Relaxed point defects in AgP15 (P-1)

Each is one defect in a periodic cell, named by the atoms that it adds and removes. Nearby atoms may have rearranged, and its site needn't be the most stable one. Unless it was free, the lattice is the bulk crystal's, which may come from another functional.

Ir in place of one P atom (Ag4IrP59, charge -2), loosely relaxed in r2SCAN+rVV10:
64
Lattice="4.4186 8.6875 -0.0237 -1.6362 -2.6123 10.7574 9.5523 -8.5548 -0.1244" pbc="T T T"
P 8.594 -1.721 0.848
P 5.845 6.968 0.754
P 2.725 1.282 0.963
P 9.79 1.309 0.98
P 6.875 -4.505 1.051
P 4.153 4.153 1.053
P 0.901 0.253 1.593
P 7.965 0.269 1.582
P 3.944 6.252 1.609
P 6.665 -2.422 1.684
P 9.399 3.333 1.819
P 2.305 3.252 1.886
P 3.05 -2.527 2.198
P 4.352 0.411 2.261
P 8.416 -5.346 2.42
P 10.115 -2.496 2.375
P 11.338 0.477 2.382
P 5.793 3.36 2.36
P 3.284 -0.9 3.657
P 4.677 2.031 3.724
P 6.309 5.05 3.672
P 7.222 -6.551 3.813
P 7.128 -2.302 3.835
P 10.259 -0.824 3.782
P 1.134 -0.208 3.759
P 8.099 -0.199 3.777
P 4.51 6.358 3.761
P 8.915 -3.731 3.886
P 5.218 -5.676 3.959
P 2.648 2.808 3.978
Ag 9.406 -7.238 5.27
Ag 6.6 1.147 5.336
Ag 3.032 4.814 5.327
Ag 5.568 -3.643 5.37
Ir 9.564 -4.516 5.973
P 7.929 -8.654 6.65
P 10.848 -2.665 6.681
P 7.009 3.218 6.68
P 6.115 -7.468 6.844
P 7.476 -4.337 6.85
P 4.138 -2.301 6.927
P 5.139 -0.208 6.941
P 8.929 -1.569 7.001
P 5.005 4.044 6.983
P 1.973 -1.63 7.098
P 3.333 1.097 7.104
P 10.029 -5.557 8.053
P 6.581 -5.814 8.231
P 9.432 0.068 8.349
P 3.9 2.766 8.418
P 0.953 -3.013 8.453
P 7.918 -2.846 8.48
P 2.253 -0.056 8.618
P 8.492 -8.667 8.719
P 3.005 -5.865 8.787
P 11.4 -2.824 8.791
P 4.432 -2.858 9.073
P 5.816 -0.137 9.06
P 8.377 -6.543 9.293
P 9.654 -3.884 9.541
P 5.581 1.949 9.648
P 6.655 -9.497 9.663
P 2.608 -3.891 9.699
P 3.943 -0.901 9.942

Ir in place of one P atom (Ag4IrP59), loosely relaxed in r2SCAN+rVV10:
64
Lattice="4.4186 8.6875 -0.0237 -1.6362 -2.6123 10.7574 9.5523 -8.5548 -0.1244" pbc="T T T"
P 8.513 -1.687 0.734
P 9.784 1.338 0.904
P 5.831 6.992 0.87
P 6.813 -4.455 0.978
P 2.657 1.347 1.182
P 4.077 4.149 1.238
P 7.941 0.299 1.479
P 6.617 -2.374 1.627
P 0.849 0.258 1.734
P 9.331 3.362 1.727
P 3.92 6.272 1.712
P 2.158 3.335 2.005
P 10.105 -2.423 2.228
P 8.352 -5.296 2.344
P 3.03 -2.489 2.326
P 11.316 0.544 2.335
P 4.246 0.566 2.599
P 5.629 3.347 2.655
P 7.112 -6.457 3.745
P 8.944 -3.63 3.698
P 10.209 -0.783 3.674
P 8.059 -0.139 3.679
P 7.127 -2.256 3.767
P 3.207 -0.893 3.846
P 6.288 5.091 3.816
P 5.115 -5.608 3.877
P 1.047 -0.241 3.905
P 4.489 6.368 3.855
P 4.389 2.184 4.097
P 2.259 2.93 4.158
Ag 9.148 -7.206 5.144
Ag 5.658 -3.622 5.345
Ag 3.197 4.888 5.442
Ag 6.721 1.102 5.459
Ir 9.882 -4.526 5.661
P 7.565 -8.941 6.387
P 7.749 -4.344 6.587
P 10.814 -2.424 6.568
P 7.086 3.223 6.725
P 5.916 -7.513 6.806
P 4.218 -2.341 6.991
P 5.208 -0.237 7.005
P 8.856 -1.467 7.066
P 5.077 4.027 7.069
P 2.059 -1.679 7.178
P 3.409 1.057 7.169
P 10.302 -5.645 7.729
P 6.833 -5.866 7.94
P 8.523 -8.866 8.354
P 8.042 -3.01 8.369
P 9.429 0.089 8.485
P 4 2.717 8.491
P 1.051 -3.052 8.553
P 11.523 -2.788 8.632
P 2.353 -0.109 8.695
P 8.656 -6.729 8.841
P 3.087 -5.885 8.822
P 4.516 -2.887 9.137
P 5.873 -0.176 9.122
P 9.882 -4.048 9.272
P 6.8 -9.512 9.608
P 5.677 1.917 9.712
P 2.702 -3.926 9.78
P 4.019 -0.939 10.032

Ir in place of one P atom (Ag4IrP59, charge -4), loosely relaxed in r2SCAN+rVV10:
64
Lattice="4.4186 8.6875 -0.0237 -1.6362 -2.6123 10.7574 9.5523 -8.5548 -0.1244" pbc="T T T"
P 1.527 -1.629 0.746
P 8.394 -1.549 0.796
P 9.697 1.276 0.83
P 6.821 -4.476 0.895
P 2.799 1.339 0.947
P 4.301 4.187 0.967
P 4.031 6.289 1.501
P 0.956 0.329 1.558
P 6.617 -2.442 1.688
P 7.954 0.35 1.725
P 9.412 3.288 1.727
P 2.402 3.352 1.77
P 10.137 -2.548 2.067
P 11.34 0.393 2.13
P 8.446 -5.393 2.151
P 3.095 -2.433 2.222
P 4.375 0.5 2.292
P 5.87 3.419 2.361
P 9.083 -3.814 3.522
P 7.295 -6.656 3.567
P 10.508 -1.035 3.589
P 3.299 -0.809 3.684
P 1.108 -0.166 3.743
P 4.649 2.163 3.708
P 6.331 5.13 3.666
P 4.518 6.426 3.683
P 5.303 -5.812 3.846
P 7.307 -2.513 3.856
P 2.674 3.036 3.898
P 8.39 -0.742 4.42
Ag 9.037 -7.534 5.25
Ag 5.764 -3.879 5.325
Ag 2.963 5.064 5.416
Ag 5.513 1.289 5.806
P 9.607 -5.496 6.601
P 6.862 3.261 6.637
P 10.814 -2.093 6.689
Ir 8.5 -1.37 6.778
P 7.55 -8.809 6.858
P 7.614 -4.661 6.903
P 2.403 -1.607 6.906
P 4.575 -2.402 6.983
P 6.148 -0.725 6.983
P 3.231 1.515 6.997
P 4.957 4.265 7.025
P 5.762 -7.525 7.109
P 6.454 -5.841 8.345
P 7.844 -2.979 8.28
P 1.165 -2.76 8.339
P 2.452 0.026 8.366
P 3.826 3.002 8.485
P 9.078 0.024 8.592
P 2.944 -5.771 8.738
P 9.939 -5.825 8.708
P 11.276 -2.733 8.8
P 8.246 -8.776 8.974
P 4.573 -2.858 9.164
P 5.963 -0.07 9.16
P 9.521 -3.807 9.533
P 8.09 -6.69 9.599
P 5.554 2.049 9.614
P 2.655 -3.782 9.666
P 4.044 -0.836 9.839
P 10.769 -0.844 9.82

Ir in place of one P atom (Ag4IrP59, charge -3, atomic moments summing to 0.5 μB), loosely relaxed in r2SCAN+rVV10:
64
Lattice="4.4186 8.6875 -0.0237 -1.6362 -2.6123 10.7574 9.5523 -8.5548 -0.1244" pbc="T T T"
P 1.51 -1.622 0.729
P 8.315 -1.535 0.897
P 2.782 1.349 0.934
P 6.773 -4.469 0.971
P 9.62 1.271 0.987
P 4.296 4.185 0.954
P 4.034 6.282 1.508
P 0.945 0.332 1.557
P 6.575 -2.453 1.813
P 9.372 3.301 1.838
P 2.405 3.353 1.776
P 10.117 -2.551 1.973
P 7.936 0.313 2.004
P 11.372 0.423 2.127
P 8.432 -5.392 2.175
P 3.095 -2.435 2.178
P 4.371 0.502 2.257
P 5.875 3.409 2.332
P 9.155 -3.814 3.505
P 10.609 -1.086 3.523
P 7.323 -6.659 3.616
P 3.314 -0.82 3.649
P 6.359 5.114 3.633
P 1.128 -0.183 3.735
P 4.659 2.155 3.684
P 4.546 6.403 3.684
P 5.321 -5.832 3.935
P 2.684 3.029 3.899
P 7.409 -2.518 3.953
P 8.519 -0.641 4.277
Ag 9.115 -7.566 5.273
Ag 5.741 -3.875 5.354
Ag 3.006 5.047 5.41
Ag 5.53 1.314 5.79
P 9.603 -5.503 6.618
P 10.79 -2.127 6.649
P 6.863 3.287 6.622
Ir 8.444 -1.431 6.698
P 7.562 -8.833 6.832
P 7.607 -4.671 6.913
P 2.393 -1.59 6.908
P 5.805 -7.5 7.022
P 4.556 -2.39 6.98
P 6.111 -0.72 6.951
P 3.25 1.521 6.991
P 4.957 4.283 7.025
P 6.442 -5.862 8.329
P 7.826 -2.992 8.28
P 1.161 -2.745 8.344
P 2.456 0.047 8.362
P 9.041 0.032 8.413
P 3.833 3.01 8.48
P 2.946 -5.754 8.724
P 9.931 -5.838 8.724
P 11.239 -2.725 8.777
P 8.2 -8.794 8.976
P 5.972 -0.052 9.132
P 4.567 -2.837 9.165
P 9.504 -3.811 9.529
P 8.069 -6.703 9.595
P 5.564 2.06 9.609
P 2.656 -3.771 9.665
P 4.059 -0.816 9.839
P 10.686 -0.823 9.755

Ir in place of one P atom (Ag4IrP59, charge -1, atomic moments summing to 0.5 μB), loosely relaxed in r2SCAN+rVV10:
64
Lattice="4.4186 8.6875 -0.0237 -1.6362 -2.6123 10.7574 9.5523 -8.5548 -0.1244" pbc="T T T"
P 8.592 -1.714 0.841
P 5.852 6.979 0.753
P 6.895 -4.489 1.036
P 2.719 1.295 0.982
P 9.839 1.3 0.974
P 4.156 4.153 1.062
P 0.9 0.256 1.603
P 7.991 0.278 1.555
P 3.954 6.254 1.608
P 6.668 -2.407 1.665
P 9.413 3.335 1.775
P 2.3 3.266 1.894
P 3.058 -2.518 2.199
P 4.345 0.434 2.293
P 8.422 -5.322 2.429
P 10.135 -2.472 2.385
P 11.363 0.496 2.418
P 5.788 3.359 2.381
P 3.287 -0.901 3.67
P 6.324 5.054 3.675
P 7.206 -6.504 3.822
P 7.128 -2.273 3.82
P 10.252 -0.8 3.795
P 1.13 -0.221 3.772
P 8.094 -0.162 3.758
P 4.656 2.055 3.757
P 4.523 6.356 3.757
P 5.197 -5.646 3.923
P 8.922 -3.681 3.851
P 2.612 2.819 3.994
Ag 9.342 -7.286 5.254
Ag 6.593 1.155 5.344
Ag 3.027 4.851 5.315
Ag 5.573 -3.625 5.351
Ir 9.599 -4.528 5.944
P 7.858 -8.742 6.642
P 10.82 -2.632 6.673
P 7.023 3.224 6.684
P 6.069 -7.496 6.827
P 7.508 -4.33 6.815
P 4.148 -2.302 6.934
P 8.893 -1.543 7.015
P 5.15 -0.205 6.951
P 5.016 4.049 6.975
P 1.986 -1.636 7.089
P 3.346 1.094 7.097
P 10.046 -5.58 8.026
P 6.594 -5.828 8.17
P 0.959 -3.01 8.446
P 9.398 0.084 8.371
P 3.91 2.769 8.406
P 7.92 -2.865 8.474
P 2.256 -0.058 8.606
P 8.478 -8.698 8.705
P 3.005 -5.857 8.794
P 11.411 -2.796 8.788
P 4.43 -2.852 9.082
P 5.804 -0.131 9.077
P 8.384 -6.565 9.231
P 9.687 -3.907 9.501
P 6.636 -9.483 9.675
P 2.606 -3.884 9.704
P 5.577 1.959 9.653
P 3.932 -0.896 9.95

Ir in place of one P atom (Ag4IrP59, charge +1, atomic moments summing to 0.6 μB), loosely relaxed in r2SCAN+rVV10:
64
Lattice="4.4186 8.6875 -0.0237 -1.6362 -2.6123 10.7574 9.5523 -8.5548 -0.1244" pbc="T T T"
P 5.871 7.017 0.709
P 8.653 -1.637 0.886
P 6.913 -4.421 0.974
P 2.753 1.308 0.981
P 4.223 4.142 1.001
P 9.969 1.338 1.113
P 6.654 -2.305 1.485
P 3.979 6.246 1.537
P 0.923 0.288 1.59
P 8.066 0.369 1.585
P 9.416 3.409 1.664
P 2.358 3.296 1.858
P 3.086 -2.516 2.124
P 4.374 0.451 2.291
P 5.838 3.346 2.334
P 8.347 -5.161 2.509
P 10.107 -2.408 2.562
P 11.425 0.63 2.688
P 3.337 -0.933 3.633
P 6.371 5.046 3.611
P 6.938 -2.07 3.685
P 1.186 -0.294 3.727
P 4.683 2.085 3.74
P 4.566 6.332 3.682
P 8.039 -0.029 3.766
P 5.046 -5.47 3.854
P 8.635 -3.49 3.902
P 10.208 -0.697 3.918
P 7.069 -6.183 4.001
P 2.68 2.916 3.966
Ag 5.265 -3.384 5.084
Ag 6.526 1.235 5.362
Ag 3.193 4.92 5.358
Ag 0.245 0.538 5.839
Ir 7.919 -4.853 5.959
P 5.997 -7.683 6.747
P 9.84 -5.754 6.664
P 9.128 -1.602 6.691
P 7.073 3.239 6.731
P 11.284 -2.293 6.807
P 7.829 -8.937 6.901
P 4.2 -2.275 7.007
P 5.219 -0.207 7.02
P 5.067 4.057 6.977
P 2.032 -1.632 7.105
P 3.408 1.079 7.106
P 6.592 -5.803 7.625
P 7.965 -3.179 7.57
P 9.202 -0.03 8.227
P 3.926 2.783 8.384
P 0.97 -2.995 8.45
P 2.276 -0.049 8.614
P 2.991 -5.841 8.856
P 9.902 -5.772 8.889
P 11.296 -2.774 8.971
P 8.245 -8.697 9.051
P 4.441 -2.85 9.142
P 5.8 -0.12 9.168
P 9.334 -3.7 9.339
P 7.906 -6.556 9.375
P 2.594 -3.858 9.746
P 5.553 1.985 9.7
P 10.746 -0.79 9.771
P 3.914 -0.892 10

Ir in place of one P atom (Ag4IrP59, charge +2), loosely relaxed in r2SCAN+rVV10:
64
Lattice="4.4186 8.6875 -0.0237 -1.6362 -2.6123 10.7574 9.5523 -8.5548 -0.1244" pbc="T T T"
P 5.853 6.943 0.707
P 8.7 -1.636 0.906
P 6.96 -4.406 0.951
P 2.722 1.24 1
P 4.196 4.065 1.002
P 10.012 1.341 1.111
P 6.68 -2.289 1.448
P 3.959 6.17 1.533
P 0.893 0.212 1.589
P 8.101 0.377 1.571
P 9.447 3.422 1.606
P 2.333 3.23 1.866
P 3.059 -2.585 2.129
P 4.348 0.379 2.305
P 5.82 3.273 2.336
P 8.38 -5.15 2.496
P 10.142 -2.393 2.594
P 11.446 0.639 2.697
P 3.315 -1.011 3.646
P 6.351 4.966 3.617
P 6.926 -2.051 3.652
P 1.151 -0.404 3.72
P 4.681 2.01 3.75
P 4.531 6.232 3.68
P 5.055 -5.433 3.796
P 8.051 -0.014 3.754
P 8.625 -3.466 3.883
P 10.219 -0.67 3.938
P 7.072 -6.15 3.974
P 2.658 2.823 3.98
Ag 5.25 -3.36 5.06
Ag 6.551 1.196 5.4
Ag 3.057 4.846 5.353
Ag 0.304 0.663 5.754
Ir 7.921 -4.792 5.935
P 6.028 -7.627 6.703
P 9.784 -5.716 6.66
P 9.161 -1.569 6.656
P 11.324 -2.245 6.787
P 7.066 3.208 6.765
P 7.877 -8.872 6.878
P 4.187 -2.304 7.022
P 5.207 -0.231 7.029
P 5.05 4.024 6.959
P 2.021 -1.668 7.081
P 3.392 1.051 7.089
P 6.576 -5.747 7.603
P 7.973 -3.11 7.554
P 9.233 0.015 8.174
P 0.941 -3.017 8.423
P 3.892 2.764 8.363
P 2.251 -0.077 8.583
P 2.946 -5.855 8.902
P 9.928 -5.718 8.888
P 11.329 -2.726 8.948
P 8.282 -8.646 9.026
P 4.41 -2.878 9.162
P 5.768 -0.129 9.183
P 7.921 -6.506 9.313
P 9.356 -3.641 9.296
P 5.493 1.974 9.714
P 6.358 -9.427 9.758
P 2.542 -3.859 9.758
P 3.883 -0.914 9.998
